Relaxed structures from a DFT study of La on Al's site in YAl3N4 (Cm)

They can include metastable forms and reference structures, such as a clean host or a free molecule. Learned potentials proposed many of the starting structures, and made any amorphous part.

A periodic cell (Al26LaN36Y9, charge -3, net moment 1 μB), relaxed in DD-RSH-CAM:
72
Lattice="0 -9.8123 0 9.1326 0 5.0285 -8.6343 -4.9061 5.0669" pbc="T T T"
N 0.157 -4.897 1.057
N 0.169 -8.215 1.21
N 0.162 -1.621 1.222
Al 1.883 -4.921 1.812
Al 1.935 -8.163 1.901
Al 1.935 -1.653 1.905
Al -1.424 -4.915 2.109
Al -1.468 -8.194 2.178
Al -1.473 -1.608 2.187
N -1.337 -6.534 3.008
N -1.33 -3.278 3.043
N -1.514 -9.81 3.171
N 4.687 -8.169 3.366
N 4.668 -1.63 3.387
N 4.526 -4.915 3.463
N 1.239 -4.918 3.583
N 1.55 -7.96 3.704
N 1.515 -1.868 3.717
Al 0.375 -3.304 3.777
N -4.58 -9.814 3.932
Al 0.327 -6.545 3.949
N -4.412 -6.55 4.01
N -4.396 -3.261 4.018
N 6.982 -6.5 4.125
N 6.961 -3.313 4.117
N 6.977 -9.803 4.188
Al -5.366 -11.48 4.499
Al 6.201 -8.161 4.503
Al -5.367 -8.146 4.508
Al 6.111 -4.906 4.547
Al 6.199 -1.647 4.503
La 0.415 -9.764 4.623
Al -5.29 -4.909 4.555
Y -2.74 -9.795 5.018
Y 3.296 -8.098 5.044
Y -2.38 -6.563 5.039
Y 2.921 -4.915 5.016
Y -2.386 -3.277 5.044
Y 3.263 -1.711 5.046
N 3.211 -9.811 6.313
N -5.72 -11.44 6.403
N -2.526 -11.425 6.399
N -5.725 -8.194 6.419
N -2.565 -8.192 6.425
N 5.808 -8.164 6.427
N 3.286 -6.483 6.416
N -2.473 -4.919 6.412
N 3.283 -3.333 6.409
N 5.818 -1.651 6.436
N -5.705 -4.913 6.478
N 5.879 -4.9 6.47
Al 4.992 -9.812 7.102
Al 5.012 -3.309 7.146
N 0.094 -9.809 7.179
Al 5.021 -6.501 7.153
Al -0.958 -11.458 7.421
Al -0.956 -8.136 7.396
N 0.07 -13.088 7.533
Al -4.051 -11.442 7.489
Al -4.066 -8.18 7.511
Al -4.001 -4.908 7.483
Al -0.932 -4.916 7.476
Al 1.953 -13.098 7.702
Al 1.981 -9.811 7.694
N 0.082 -6.527 7.7
Al 1.964 -6.521 7.72
N 2.218 -11.453 8.579
N 2.228 -8.177 8.582
N 2.288 -4.892 8.642
Y 0.468 -11.508 9.893
Y 0.453 -8.111 9.858
Y 0.498 -4.924 9.883

A periodic cell (Al26LaN36Y9, charge -4), relaxed in DD-RSH-CAM:
72
Lattice="0 -9.8123 0 9.1326 0 5.0285 -8.6343 -4.9061 5.0669" pbc="T T T"
N 0.152 -4.905 1.028
N 0.17 -8.2 1.192
N 0.169 -1.61 1.198
Al 1.854 -4.909 1.816
Al 1.93 -8.154 1.889
Al 1.931 -1.662 1.894
Al -1.41 -4.904 2.101
Al -1.459 -8.187 2.17
Al -1.462 -1.62 2.172
N -1.34 -6.529 3.004
N -1.344 -3.279 3.005
N -1.507 -9.807 3.135
N 4.668 -8.174 3.381
N 4.67 -1.635 3.378
N 4.503 -4.902 3.475
N 1.215 -4.911 3.573
N 1.544 -7.956 3.687
N 1.549 -1.867 3.695
N -4.543 -9.812 3.942
Al 0.325 -6.546 3.94
Al 0.325 -3.276 3.938
N -4.4 -6.551 4.008
N -4.399 -3.258 4.007
N 6.958 -6.496 4.109
N 6.96 -3.317 4.109
N 6.959 -9.811 4.191
Al -5.35 -11.473 4.507
Al -5.349 -8.152 4.508
Al 6.193 -8.16 4.5
Al 6.098 -4.906 4.544
Al 6.195 -1.653 4.498
La 0.428 -9.818 4.606
Al -5.276 -4.906 4.556
Y -2.686 -9.815 5.02
Y 3.269 -8.1 5.045
Y -2.368 -6.556 5.046
Y 2.878 -4.907 5.014
Y -2.369 -3.262 5.048
Y 3.275 -1.719 5.047
N 3.22 -9.813 6.315
N -5.727 -11.433 6.406
N -2.573 -11.433 6.425
N -5.726 -8.196 6.407
N -2.57 -8.196 6.422
N 5.81 -8.16 6.425
N 3.285 -6.48 6.411
N -2.471 -4.909 6.42
N 3.284 -3.336 6.413
N 5.811 -1.652 6.424
N -5.696 -4.909 6.471
N 5.877 -4.907 6.462
Al 5.007 -9.811 7.103
Al 5.024 -6.498 7.146
Al 5.025 -3.313 7.147
N 0.098 -9.814 7.188
Al -0.957 -11.484 7.389
Al -0.954 -8.142 7.388
Al -4.079 -11.439 7.503
Al -4.077 -8.183 7.501
Al -4.003 -4.905 7.485
Al -0.929 -4.906 7.484
N 0.086 -13.097 7.697
Al 1.971 -13.098 7.724
Al 1.986 -9.811 7.693
N 0.087 -6.527 7.7
Al 1.972 -6.523 7.723
N 2.241 -11.441 8.581
N 2.241 -8.18 8.581
N 2.304 -4.904 8.646
Y 0.452 -11.513 9.852
Y 0.455 -8.109 9.855
Y 0.493 -4.906 9.865

A periodic cell (Al26LaN36Y9, charge +1, net moment 1 μB), relaxed in DD-RSH-CAM:
72
Lattice="0 -9.8123 0 9.1326 0 5.0285 -8.6343 -4.9061 5.0669" pbc="T T T"
Y 0.064 -9.786 0.102
Y 0 -6.591 0.067
N 0.158 -4.916 1.304
N 0.143 -1.622 1.411
N 0.208 -8.195 1.598
Al 2.077 -8.117 2.002
Al 1.886 -4.908 2.025
Al 1.937 -1.734 2.054
Al -1.501 -1.674 2.337
Al -1.533 -8.153 2.411
Al -1.334 -4.897 2.432
N -1.687 -9.83 3.245
N 4.72 -8.186 3.383
N -1.253 -6.548 3.416
N 4.724 -4.904 3.442
N -1.209 -3.248 3.402
N 4.77 -1.628 3.362
N 1.47 -7.893 3.784
N -4.777 -9.814 3.893
N 1.273 -4.921 3.876
N 1.571 -1.934 3.89
N 7.205 -6.566 4.016
N -4.602 -6.536 3.952
N -4.584 -3.276 3.976
N 7.199 -3.254 3.987
Al -5.536 -11.48 4.442
Al 6.319 -8.189 4.424
Al -5.543 -8.145 4.443
Al 0.383 -6.45 4.407
Al 0.446 -3.336 4.396
Al 6.347 -1.623 4.413
La 0.35 -9.887 4.481
Al -5.497 -4.91 4.45
Al 6.325 -4.903 4.489
Y 3.167 -4.885 5.001
Y -2.945 -9.822 5.055
Y -8.628 -8.156 5.062
Y 3.309 -8.137 5.061
Y -2.689 -6.543 5.078
Y -2.646 -3.258 5.067
Y 3.405 -1.688 5.084
N -5.728 -11.415 6.447
N -2.501 -11.416 6.394
N 3.273 -9.803 6.355
N -2.519 -8.216 6.371
N 5.925 -8.137 6.407
N 3.333 -6.493 6.373
N -2.515 -4.896 6.395
N 3.341 -3.327 6.421
N 5.91 -1.676 6.397
N -5.757 -8.211 6.451
N 0.112 -6.553 6.477
N -5.784 -4.915 6.494
N 6.037 -4.903 6.507
N 0.113 -3.264 6.498
N 0.11 -9.817 6.888
Al 5.053 -9.813 7.127
Al 5.03 -6.491 7.115
Al -0.822 -4.9 7.146
Al 5.038 -3.32 7.133
Al -0.853 -11.438 7.246
Al -0.868 -8.2 7.219
Al -3.971 -11.435 7.514
Al -3.989 -8.182 7.503
Al 1.865 -6.526 7.495
Al -4.006 -4.915 7.475
Al 1.856 -3.286 7.502
Al 1.905 -9.817 7.613
N 1.993 -8.121 8.508
N 1.977 -4.912 8.527
N 1.969 -11.508 8.55
N -1.352 -4.895 9.045

A periodic cell (Al26LaN36Y9, charge +2), relaxed in DD-RSH-CAM:
72
Lattice="0 -9.8123 0 9.1326 0 5.0285 -8.6343 -4.9061 5.0669" pbc="T T T"
Y 0.024 -6.584 0.016
Y 0.028 -3.232 0.022
Y 0.052 -9.813 0.09
N 0.16 -4.911 1.287
N 0.143 -8.199 1.497
N 0.146 -1.612 1.496
Al 1.951 -8.087 2.09
Al 1.855 -4.908 2.052
Al 1.955 -1.725 2.09
Al -1.54 -8.084 2.303
Al -1.539 -1.733 2.299
Al -1.309 -4.909 2.427
N -1.939 -9.816 3.083
N 4.774 -1.642 3.341
N 4.762 -8.18 3.356
N -1.211 -6.559 3.413
N 4.729 -4.912 3.441
N -1.207 -3.257 3.406
N -4.866 -9.812 3.943
N 1.569 -7.902 3.925
N 1.263 -4.905 3.893
N 1.575 -1.907 3.926
N -4.562 -6.519 3.992
N -4.562 -3.291 3.989
La 0.306 -9.811 4.106
Al 6.344 -8.173 4.404
Al 0.451 -6.494 4.407
Al 0.453 -3.314 4.404
Al 6.35 -1.635 4.402
Al -5.493 -4.904 4.49
Al 6.347 -4.905 4.473
Al -5.518 -11.575 4.56
Al -5.517 -8.05 4.558
Y -2.973 -9.816 5.038
Y 3.163 -4.905 5.007
Y 3.407 -8.139 5.108
Y -2.627 -6.545 5.061
Y -2.626 -3.278 5.053
Y 3.42 -1.675 5.102
N 5.944 -8.064 6.348
N 5.942 -1.747 6.344
N -2.579 -11.415 6.376
N 3.512 -9.815 6.383
N -2.558 -8.223 6.388
N 3.347 -6.475 6.414
N -2.52 -4.908 6.384
N 3.346 -3.333 6.412
N -5.767 -11.426 6.494
N -0.576 -9.8 6.529
N -5.761 -8.202 6.494
N 0.1 -6.545 6.525
N -5.816 -4.906 6.53
N 6.059 -4.906 6.504
N 0.094 -3.252 6.521
Al 5.319 -9.812 7.11
Al 5.045 -6.468 7.118
Al 5.043 -3.343 7.117
Al -0.934 -11.542 7.219
Al -0.914 -8.065 7.232
Al -0.835 -4.9 7.169
Al -4.048 -11.441 7.536
Al -4.045 -8.198 7.538
Al 1.885 -6.523 7.511
Al -4.027 -4.907 7.464
Al 1.882 -3.285 7.506
Al 2.642 -9.812 7.933
N 2.044 -11.491 8.534
N 2.045 -8.132 8.536
N 1.998 -4.904 8.537
N -1.402 -11.459 9.039
N -1.398 -8.16 9.045
N -1.366 -4.902 9.043

A periodic cell (Al26LaN36Y9, charge -4, net moment 2 μB), relaxed in DD-RSH-CAM:
72
Lattice="0 -9.8123 0 9.1326 0 5.0285 -8.6343 -4.9061 5.0669" pbc="T T T"
N 0.15 -4.901 1.05
N 0.167 -8.197 1.176
N 0.162 -1.627 1.186
Al 1.895 -4.913 1.788
Al 1.91 -8.131 1.901
Al 1.911 -1.669 1.903
Al -1.447 -4.914 2.094
Al -1.449 -8.196 2.173
Al -1.455 -1.607 2.178
N -1.349 -6.528 3.005
N -1.342 -3.284 3.03
N -1.475 -9.81 3.116
N 4.668 -8.17 3.382
N 4.655 -1.64 3.398
N 1.277 -4.905 3.537
N 4.528 -4.914 3.456
N 1.49 -7.853 3.681
N 1.464 -1.926 3.692
Al 0.354 -3.351 3.783
Al 0.313 -6.46 3.918
N -4.519 -9.812 3.966
N -4.407 -6.541 4.006
N -4.397 -3.27 4.009
N 6.957 -6.505 4.131
N 6.945 -3.312 4.131
N 6.966 -9.809 4.174
Al -5.332 -11.471 4.511
Al -5.332 -8.151 4.52
Al 6.184 -8.166 4.518
Al 6.182 -1.647 4.52
Al -5.296 -4.909 4.558
Al 6.096 -4.908 4.55
La 0.495 -9.765 4.655
Y -2.625 -9.805 5.024
Y 3.237 -8.147 5.018
Y -2.38 -6.551 5.046
Y 2.925 -4.919 5.008
Y -2.39 -3.289 5.044
Y 3.217 -1.667 5.024
N -5.71 -11.435 6.398
N -2.533 -11.447 6.415
N 3.269 -9.815 6.385
N -5.714 -8.188 6.413
N -2.555 -8.185 6.436
N 5.826 -8.163 6.434
N 3.274 -6.51 6.4
N -2.516 -4.917 6.432
N 3.269 -3.316 6.391
N 5.831 -1.654 6.441
N -5.73 -4.907 6.487
N 5.857 -4.904 6.464
Al 5.024 -9.811 7.125
Al 5.01 -6.518 7.138
Al 5.002 -3.297 7.132
N 0.105 -9.813 7.275
Al -0.97 -11.456 7.436
Al -0.968 -8.157 7.427
Al -4.062 -11.445 7.495
Al -4.071 -8.183 7.51
Al -4.039 -4.911 7.5
Al -0.936 -4.921 7.455
N 0.072 -13.08 7.563
Al 1.963 -13.094 7.703
Al 2.016 -9.814 7.725
N 0.082 -6.548 7.684
Al 1.971 -6.535 7.718
N 2.249 -11.46 8.597
N 2.256 -8.175 8.603
N 2.29 -4.899 8.627
Y 0.456 -8.12 9.84
Y 0.462 -11.497 9.858
Y 0.489 -4.917 9.863

A periodic cell (Al26LaN36Y9, charge -3, net moment 1 μB), relaxed in DD-RSH-CAM:
72
Lattice="0 -9.8123 0 9.1326 0 5.0285 -8.6343 -4.9061 5.0669" pbc="T T T"
N 0.153 -4.906 1.093
N 0.165 -8.185 1.199
N 0.164 -1.627 1.2
Al 1.907 -4.907 1.814
Al 1.927 -8.145 1.902
Al 1.926 -1.668 1.904
Al -1.462 -4.904 2.108
Al -1.466 -8.208 2.176
Al -1.466 -1.601 2.178
N -1.348 -6.529 3.037
N -1.348 -3.28 3.039
N -1.483 -9.809 3.124
N 4.676 -8.177 3.383
N 4.676 -1.636 3.384
N 4.538 -4.906 3.459
N 1.248 -4.908 3.593
N 1.492 -7.883 3.688
N 1.491 -1.932 3.691
Al 0.351 -6.495 3.766
Al 0.351 -3.322 3.769
N -4.537 -9.811 3.967
N -4.412 -6.543 4.015
N -4.411 -3.267 4.015
N 6.968 -6.506 4.136
N 6.967 -3.306 4.136
N 6.992 -9.812 4.18
Al -5.347 -11.468 4.517
Al -5.347 -8.156 4.518
Al 6.193 -8.167 4.519
Al 6.192 -1.645 4.52
Al -5.308 -4.906 4.551
Al 6.107 -4.906 4.551
La 0.49 -9.816 4.664
Y -2.644 -9.816 5.024
Y 3.244 -8.153 5.024
Y -2.41 -6.553 5.041
Y 2.95 -4.909 5.018
Y -2.41 -3.264 5.044
Y 3.245 -1.665 5.026
N -5.718 -11.433 6.417
N -2.542 -11.44 6.426
N 3.265 -9.814 6.388
N -5.716 -8.193 6.419
N -2.541 -8.19 6.424
N 5.827 -8.159 6.439
N 3.273 -6.509 6.398
N -2.492 -4.909 6.414
N 3.273 -3.309 6.398
N 5.829 -1.652 6.44
N -5.729 -4.907 6.482
N 5.857 -4.906 6.471
Al 5.016 -9.811 7.131
Al 4.998 -6.518 7.139
Al 4.999 -3.293 7.139
N 0.1 -9.812 7.271
Al -0.97 -11.454 7.432
Al -0.97 -8.169 7.431
N 0.068 -13.08 7.523
Al -4.059 -11.444 7.505
Al -4.058 -8.182 7.505
N 0.069 -6.543 7.524
Al -4.025 -4.907 7.492
Al -0.941 -4.906 7.467
Al 1.955 -13.09 7.698
Al 2.008 -9.812 7.723
Al 1.956 -6.534 7.699
N 2.235 -11.458 8.601
N 2.235 -8.165 8.602
N 2.273 -4.905 8.622
Y 0.464 -11.489 9.87
Y 0.465 -8.134 9.87
Y 0.505 -4.906 9.894
